Relaxed structures: LiZnBO3

One point defect at a time was put into LiZnBO3: O vacancy (site 5 of 6); Li-on-Zn antisite (3-fold site); Li interstitial. The perfect cell has 48 atoms. Its lattice was held, and the atoms relaxed.

LiZnBO3 (P-1), relaxed in r2SCAN:
{"group": "P-1", "cell": {"a": 5.06, "b": 6.004, "c": 7.991, "alpha": 76.54, "beta": 89.97, "gamma": 89.52}, "sites": [["B", "2i", 0.1737, 0.3359, 0.4133], ["B", "2i", 0.334, 0.1632, 0.0759], ["Li", "2i", 0.1734, 0.7277, 0.1028], ["Li", "2i", 0.1774, 0.0309, 0.7738], ["O", "2i", 0.0983, 0.6746, 0.5987], ["O", "2i", 0.2003, 0.2658, 0.9273], ["O", "2i", 0.2005, 0.0036, 0.1973], ["O", "2i", 0.3, 0.1654, 0.5345], ["O", "2i", 0.3063, 0.5099, 0.3044], ["O", "2i", 0.4034, 0.7873, 0.9024], ["Zn", "2i", 0.322, 0.8451, 0.4204], ["Zn", "2i", 0.3426, 0.5383, 0.7829]]}

LiZnBO3 (P-1), relaxed in PBEsol:
{"group": "P-1", "cell": {"a": 5.064, "b": 6.001, "c": 7.987, "alpha": 103.43, "beta": 90.09, "gamma": 90.37}, "sites": [["B", "2i", 0.1737, 0.6642, 0.4133], ["B", "2i", 0.3349, 0.8365, 0.0762], ["Li", "2i", 0.1734, 0.2732, 0.1022], ["Li", "2i", 0.1777, 0.9689, 0.7732], ["O", "2i", 0.0993, 0.3259, 0.5976], ["O", "2i", 0.1998, 0.9965, 0.1975], ["O", "2i", 0.2007, 0.7338, 0.927], ["O", "2i", 0.3003, 0.8359, 0.5346], ["O", "2i", 0.3059, 0.4903, 0.3033], ["O", "2i", 0.4018, 0.2126, 0.9017], ["Zn", "2i", 0.3221, 0.1528, 0.4206], ["Zn", "2i", 0.3432, 0.4621, 0.7821]]}

LiZnBO3 (P-1), relaxed in r2SCAN+D3(BJ):
{"group": "P-1", "cell": {"a": 5.057, "b": 5.932, "c": 7.925, "alpha": 77.39, "beta": 89.92, "gamma": 89.45}, "sites": [["B", "2i", 0.1733, 0.3362, 0.4136], ["B", "2i", 0.3329, 0.1631, 0.076], ["Li", "2i", 0.173, 0.7267, 0.1016], ["Li", "2i", 0.1765, 0.0285, 0.7731], ["O", "2i", 0.0981, 0.6757, 0.5996], ["O", "2i", 0.1981, 0.2668, 0.9281], ["O", "2i", 0.1993, 0.005, 0.198], ["O", "2i", 0.2998, 0.1675, 0.5358], ["O", "2i", 0.3056, 0.5114, 0.3048], ["O", "2i", 0.4038, 0.7889, 0.9034], ["Zn", "2i", 0.3225, 0.8416, 0.4192], ["Zn", "2i", 0.3419, 0.5365, 0.7823]]}

A neutral O vacancy (site 5 of 6) in LiZnBO3 (P-1), 48-atom cell, relaxed in r2SCAN:
47
Lattice="-5.0141 -6.0004 0.0098 5.1055 -6.0072 0.0165 -0.0477 4.1602 7.7625" pbc="T T T"
B -3.299 -7.113 0.625
B 1.732 -7.081 0.582
O 4.059 -4.585 0.566
Li 0.797 -4.456 0.749
O -1.148 -4.444 0.683
Li 0.899 -10.621 0.764
O 3.035 -7.476 0.788
O -1.969 -7.448 0.8
O 1.038 -6.305 1.488
O -3.966 -6.352 1.568
Zn 3.389 -3.169 1.658
Li -0.871 -6.153 1.775
Li -0.886 -0.344 1.773
Zn -2.187 -3.212 1.896
O 1.584 -3.621 2.354
O -0.246 -8.807 3.027
Zn 1.706 -5.624 3.142
O -0.492 -2.678 3.122
B 1.135 -8.769 3.178
B 0.872 -2.789 3.207
Zn -3.362 -6.069 3.374
O -1.527 0.124 3.611
O -1.451 -5.923 3.661
O 1.578 -2.018 4.14
O -3.496 -2.115 4.266
Zn 3.562 -2.141 4.467
Zn -1.579 -1.905 4.532
B -0.867 0.928 4.533
O 0.57 -5.162 4.626
B -0.814 -5.101 4.582
O 0.501 0.8 4.644
O -1.469 -4.262 5.446
O 3.559 -4.194 5.359
Li 0.925 -7.619 6.033
Li 0.913 -1.598 6.03
Zn -3.275 -4.627 6.058
Zn 1.762 -4.649 6.074
O 4.014 -1.497 6.232
O -1.018 -1.378 6.32
Li -0.86 -3.248 6.984
O -3.09 -0.358 6.992
O 2.019 -0.356 6.995
Li -0.92 2.681 7.013
O -4.027 -3.308 7.245
O 1.027 -3.268 7.177
B -1.76 -0.66 7.247
B 3.336 -0.742 7.163

A neutral O vacancy (site 5 of 6) in LiZnBO3 (P-1), 48-atom cell, relaxed in PBEsol:
47
Lattice="-5.0234 -6.0023 0.0121 5.104 -5.9999 0.0102 -0.0506 4.1608 7.7605" pbc="T T T"
B -3.305 -7.116 0.626
B 1.732 -7.079 0.58
O 4.054 -4.581 0.565
O -1.157 -4.445 0.687
Li 0.79 -4.448 0.741
Li 0.888 -10.61 0.76
O 3.037 -7.476 0.788
O -1.97 -7.447 0.803
O 1.031 -6.3 1.487
O -3.981 -6.353 1.569
Zn 3.384 -3.167 1.657
Li -0.878 -6.155 1.778
Li -0.89 -0.347 1.778
Zn -2.199 -3.218 1.899
O 1.578 -3.615 2.344
O -0.257 -8.804 3.026
Zn 1.703 -5.611 3.133
O -0.502 -2.681 3.13
B 1.127 -8.765 3.172
B 0.868 -2.783 3.207
Zn -3.368 -6.056 3.367
O -1.532 0.122 3.608
O -1.459 -5.931 3.658
O 1.576 -2.005 4.137
O -3.498 -2.122 4.268
Zn 3.556 -2.126 4.458
Zn -1.587 -1.889 4.527
B -0.872 0.931 4.532
O 0.568 -5.157 4.617
B -0.822 -5.104 4.582
O 0.502 0.809 4.636
O 3.552 -4.185 5.358
O -1.476 -4.271 5.457
Li 0.913 -7.612 6.021
Li 0.908 -1.594 6.017
Zn -3.283 -4.625 6.053
Zn 1.757 -4.639 6.066
O 4.014 -1.492 6.225
O -1.024 -1.374 6.315
Li -0.87 -3.251 6.982
O -3.108 -0.357 6.989
O 2.005 -0.354 6.988
Li -0.925 2.676 7.013
O -4.038 -3.313 7.242
O 1.02 -3.264 7.169
B -1.775 -0.659 7.244
B 3.326 -0.737 7.156

A neutral O vacancy (site 5 of 6) in LiZnBO3 (P-1), 48-atom cell, relaxed in r2SCAN+D3(BJ):
47
Lattice="-5.0072 -5.9252 -0.0336 5.1059 -5.938 -0.0237 -0.0477 4.1642 7.7541" pbc="T T T"
B 1.728 -6.996 0.533
O 4.072 -4.522 0.526
B -3.296 -7.02 0.57
O -1.134 -4.376 0.645
Li 0.906 -10.475 0.686
O 3.034 -7.378 0.731
O -1.964 -7.343 0.739
Li 0.802 -4.394 0.716
O 1.031 -6.235 1.447
O -3.965 -6.266 1.515
Zn 3.386 -3.14 1.64
Li -0.864 -6.073 1.722
Li -0.881 -0.347 1.772
Zn -2.178 -3.176 1.873
O 1.583 -3.571 2.316
O -0.238 -8.679 2.947
B 1.139 -8.647 3.099
Zn 1.704 -5.592 3.112
O -0.49 -2.622 3.074
B 0.874 -2.739 3.167
Zn -3.356 -5.944 3.303
O -1.446 -5.815 3.599
O -1.518 0.155 3.589
O 1.574 -1.974 4.109
O -3.492 -2.03 4.212
Zn 3.558 -2.08 4.427
B -0.81 -4.996 4.521
Zn -1.57 -1.898 4.514
B -0.863 0.948 4.517
O 0.569 -5.073 4.581
O 0.505 0.823 4.631
O 3.568 -4.107 5.31
O -1.469 -4.138 5.37
Li 0.925 -7.467 5.943
Zn -3.272 -4.515 5.993
Zn 1.768 -4.536 6.009
Li 0.912 -1.52 5.982
O 4.019 -1.429 6.186
O -1.006 -1.31 6.279
Li -0.853 -3.166 6.941
O -3.083 -0.313 6.96
O 2.023 -0.311 6.966
Li -0.917 2.689 7.006
O 1.021 -3.182 7.123
B 3.343 -0.685 7.124
O -4.027 -3.218 7.188
B -1.75 -0.599 7.207

A neutral Li-on-Zn antisite (3-fold site) in LiZnBO3 (P-1), 48-atom cell, relaxed in r2SCAN:
48
Lattice="-5.0141 -6.0004 0.0098 5.1055 -6.0072 0.0165 -0.0477 4.1602 7.7625" pbc="T T T"
B -3.306 -7.138 0.583
B 1.741 -7.124 0.621
O -1.011 -4.551 0.588
O 4.083 -4.583 0.598
O -1.979 -7.529 0.742
O 3.074 -7.451 0.794
Li -4.136 -4.581 0.809
Li 0.887 -4.559 0.802
O -3.923 -6.381 1.518
O 1.046 -6.388 1.553
Zn -1.73 -3.163 1.695
Zn 3.352 -3.203 1.712
Li -0.905 -6.24 1.777
Li -0.806 -0.306 1.829
O 1.57 -3.666 2.384
O -3.522 -3.575 2.352
Li -3.368 -5.495 3.136
O -0.473 -2.681 3.109
B 0.914 -8.759 3.238
O -0.468 -8.672 3.161
Zn 1.678 -5.786 3.258
B 0.9 -2.834 3.264
O -1.499 -5.848 3.635
O -1.534 0.096 3.643
O 1.559 -7.986 4.186
O 1.521 -2.187 4.292
Zn 3.392 -1.732 4.412
Zn -1.622 -1.976 4.498
B -0.85 -5.062 4.561
O 0.504 0.771 4.623
B -0.858 0.869 4.596
O 0.527 -5.162 4.674
O -1.523 -4.207 5.403
O 3.583 -4.344 5.5
Li 0.931 -7.614 6.017
Zn -3.314 -4.697 6.024
Li 0.894 -1.603 6.014
Zn 1.77 -4.649 6.079
O 4.019 -1.46 6.235
O -1.032 -1.469 6.257
Li -0.861 -3.297 6.968
Li 4.185 -3.286 6.961
O -3.044 -0.375 7.003
O 2.038 -0.367 7.037
O -4.023 -3.319 7.179
O 1.028 -3.312 7.229
B -1.72 -0.721 7.183
B 3.36 -0.735 7.199

A neutral Li-on-Zn antisite (3-fold site) in LiZnBO3 (P-1), 48-atom cell, relaxed in PBEsol:
48
Lattice="-5.0234 -6.0023 0.0121 5.104 -5.9999 0.0102 -0.0506 4.1608 7.7605" pbc="T T T"
B -3.314 -7.136 0.581
B 1.74 -7.121 0.619
O 4.078 -4.577 0.597
O -1.018 -4.549 0.589
O -1.984 -7.527 0.747
O 3.077 -7.447 0.794
Li -4.145 -4.575 0.804
Li 0.883 -4.551 0.796
O -3.939 -6.378 1.515
O 1.037 -6.384 1.551
Zn -1.739 -3.167 1.702
Zn 3.345 -3.2 1.713
Li -0.91 -6.24 1.781
Li -0.812 -0.302 1.831
O -3.531 -3.578 2.347
O 1.567 -3.667 2.378
Li -3.378 -5.504 3.138
O -0.483 -2.691 3.118
B 0.906 -8.752 3.231
O -0.481 -8.672 3.163
Zn 1.674 -5.782 3.252
B 0.897 -2.834 3.264
O -1.507 -5.85 3.629
O -1.538 0.089 3.641
O 1.552 -7.972 4.179
O 1.52 -2.171 4.285
Zn 3.389 -1.724 4.407
Zn -1.631 -1.961 4.493
B -0.857 -5.06 4.558
O 0.503 0.773 4.618
B -0.864 0.868 4.599
O 0.526 -5.151 4.664
O -1.531 -4.212 5.411
O 3.576 -4.339 5.502
Li 0.921 -7.606 6.004
Zn -3.324 -4.693 6.017
Li 0.888 -1.594 6.003
Zn 1.764 -4.641 6.071
O 4.019 -1.453 6.227
O -1.037 -1.469 6.253
Li -0.87 -3.3 6.968
Li 4.18 -3.283 6.959
O -3.06 -0.376 6.998
O 2.025 -0.362 7.028
O -4.032 -3.318 7.169
O 1.021 -3.308 7.222
B -1.732 -0.718 7.179
B 3.351 -0.727 7.191

A neutral Li-on-Zn antisite (3-fold site) in LiZnBO3 (P-1), 48-atom cell, relaxed in r2SCAN+D3(BJ):
48
Lattice="-5.0072 -5.9252 -0.0336 5.1059 -5.938 -0.0237 -0.0477 4.1642 7.7541" pbc="T T T"
B -3.301 -7.049 0.532
O -0.995 -4.483 0.547
B 1.738 -7.033 0.566
O 4.099 -4.524 0.563
O -1.971 -7.424 0.676
O 3.073 -7.348 0.73
Li -4.126 -4.513 0.774
Li 0.891 -4.491 0.765
O -3.918 -6.31 1.477
O 1.042 -6.312 1.506
Li -0.897 -6.164 1.73
Zn 3.356 -3.171 1.688
Zn -1.727 -3.125 1.67
Li -0.802 -0.309 1.826
O 1.569 -3.605 2.345
O -3.517 -3.523 2.319
O -0.459 -8.546 3.08
Li -3.366 -5.444 3.092
O -0.468 -2.61 3.061
B 0.919 -8.637 3.161
Zn 1.675 -5.722 3.214
B 0.901 -2.771 3.222
O -1.497 -5.746 3.572
O -1.533 0.133 3.619
O 1.562 -7.865 4.112
O 1.518 -2.133 4.258
Zn 3.395 -1.716 4.392
B -0.847 -4.965 4.497
Zn -1.619 -1.96 4.475
O 0.526 -5.076 4.623
O 0.502 0.779 4.618
B -0.859 0.898 4.575
O -1.518 -4.095 5.331
O 3.588 -4.227 5.428
Li 0.933 -7.456 5.935
Zn -3.308 -4.579 5.956
Zn 1.773 -4.524 6.002
Li 0.888 -1.505 5.962
O -1.026 -1.396 6.212
O 4.026 -1.395 6.197
Li -0.851 -3.214 6.917
Li 4.19 -3.208 6.917
O -3.036 -0.316 6.97
O 2.045 -0.317 7.01
O -4.024 -3.228 7.124
B -1.712 -0.655 7.141
O 1.022 -3.219 7.171
B 3.369 -0.678 7.164

A neutral Li interstitial in LiZnBO3 (P-1), 48-atom cell, relaxed in r2SCAN:
49
Lattice="-5.0141 -6.0004 0.0098 5.1055 -6.0072 0.0165 -0.0477 4.1602 7.7625" pbc="T T T"
O -0.945 -4.328 0.318
O -0.929 -10.234 0.367
B -3.199 -7.065 0.571
B 1.698 -7.139 0.63
Li 0.905 -10.567 0.708
O -1.866 -7.316 0.711
O 3.033 -7.402 0.795
Li 0.895 -4.427 0.767
O -3.946 -6.345 1.499
O 0.975 -6.343 1.518
Zn -1.72 -3.193 1.641
Zn 3.346 -3.729 2.048
Li -0.735 -0.704 2.04
Li -0.804 -6.893 2.216
O 1.469 -3.45 2.207
O -3.545 -3.616 2.32
O -0.534 -2.475 3.044
O -0.446 -8.599 3.109
Zn -3.316 -5.557 3.129
B 0.926 -8.758 3.201
B 0.847 -2.723 3.17
Zn 1.714 -6.05 3.3
O 3.591 -5.437 3.325
O -1.51 -5.966 3.695
O -3.501 -1.992 4.122
O 1.471 -2.184 4.259
B -0.888 1 4.478
B -0.818 -5.181 4.58
O 0.551 -5.189 4.582
Zn 3.347 -2.111 4.598
O 0.456 0.689 4.641
Zn -1.653 -2.49 4.672
O 3.583 -4.22 5.423
O -1.467 -4.351 5.49
Li 0.726 -1.122 5.596
Li 0.939 -7.606 6.018
Zn 1.722 -4.531 5.988
Zn -3.348 -4.687 6.092
O -1.087 -1.349 6.101
O 4.044 -1.509 6.27
O -3.102 -0.284 6.917
B -1.767 -0.556 7.002
O 1.972 -0.47 6.951
Li -0.865 2.702 7.037
B 3.323 -0.708 7.117
O -3.965 -3.278 7.198
O 0.897 -3.456 7.341
Li -0.844 -4.31 7.36
Li -0.46 -2.122 7.762

A neutral Li interstitial in LiZnBO3 (P-1), 48-atom cell, relaxed in PBEsol:
49
Lattice="-5.0234 -6.0023 0.0121 5.104 -5.9999 0.0102 -0.0506 4.1608 7.7605" pbc="T T T"
O -0.954 -4.324 0.32
O -0.938 -10.24 0.372
B -3.205 -7.068 0.573
B 1.695 -7.136 0.627
Li 0.899 -10.564 0.708
O -1.867 -7.311 0.705
O 3.034 -7.396 0.791
Li 0.891 -4.412 0.757
O -3.959 -6.351 1.505
O 0.966 -6.34 1.517
Zn -1.728 -3.194 1.644
Zn 3.344 -3.731 2.048
Li -0.741 -0.703 2.041
Li -0.813 -6.894 2.215
O 1.471 -3.437 2.192
O -3.545 -3.623 2.32
O -0.542 -2.483 3.046
O -0.456 -8.606 3.113
Zn -3.328 -5.569 3.133
B 0.922 -8.758 3.201
B 0.847 -2.716 3.162
Zn 1.704 -6.048 3.295
O 3.579 -5.44 3.321
O -1.52 -5.958 3.683
O -3.506 -1.992 4.131
O 1.471 -2.161 4.249
B -0.898 1 4.481
B -0.829 -5.171 4.572
O 0.545 -5.171 4.569
Zn 3.343 -2.115 4.594
O 0.456 0.706 4.637
Zn -1.658 -2.481 4.67
O 3.57 -4.216 5.428
O -1.477 -4.34 5.49
Li 0.725 -1.113 5.591
Li 0.927 -7.605 6.01
Zn 1.711 -4.53 5.984
Zn -3.354 -4.678 6.087
O -1.088 -1.336 6.092
O 4.042 -1.502 6.257
O 1.961 -0.462 6.943
O -3.122 -0.291 6.914
B -1.78 -0.55 6.997
Li -0.872 2.692 7.041
B 3.315 -0.704 7.11
O -3.983 -3.283 7.2
O 0.887 -3.453 7.333
Li -0.855 -4.314 7.36
Li -0.471 -2.117 7.754

A neutral Li interstitial in LiZnBO3 (P-1), 48-atom cell, relaxed in r2SCAN+D3(BJ):
49
Lattice="-5.0072 -5.9252 -0.0336 5.1059 -5.938 -0.0237 -0.0477 4.1642 7.7541" pbc="T T T"
O -0.913 -10.122 0.298
O -0.939 -4.26 0.281
B -3.192 -6.992 0.526
Li 0.916 -10.428 0.631
B 1.698 -7.038 0.568
O -1.859 -7.252 0.671
O 3.032 -7.293 0.729
Li 0.894 -4.357 0.726
O -3.933 -6.266 1.449
O 0.969 -6.257 1.463
Zn -1.715 -3.149 1.622
Zn 3.342 -3.627 1.989
Li -0.741 -0.658 2.003
Li -0.796 -6.776 2.159
O 1.462 -3.409 2.183
O -3.549 -3.545 2.272
O -0.441 -8.469 3.036
O -0.53 -2.417 3.013
B 0.928 -8.627 3.124
Zn -3.315 -5.479 3.077
B 0.844 -2.678 3.145
Zn 1.718 -5.927 3.228
O 3.597 -5.354 3.271
O -1.505 -5.87 3.635
O -3.502 -1.938 4.092
O 1.47 -2.155 4.241
B -0.812 -5.09 4.523
O 0.554 -5.097 4.523
B -0.884 1.011 4.462
Zn -1.654 -2.407 4.628
Zn 3.352 -2.054 4.563
O 0.459 0.701 4.626
O -1.458 -4.265 5.437
O 3.593 -4.141 5.371
Li 0.736 -1.105 5.588
Li 0.946 -7.465 5.935
Zn 1.721 -4.407 5.909
Zn -3.341 -4.589 6.018
O -1.088 -1.285 6.066
O 4.055 -1.452 6.23
O 1.978 -0.439 6.929
O -3.101 -0.226 6.883
B -1.766 -0.488 6.963
Li -0.857 2.693 7.026
O -3.956 -3.204 7.149
B 3.332 -0.667 7.086
Li -0.83 -4.206 7.281
O 0.897 -3.346 7.269
Li -0.46 -2.038 7.72
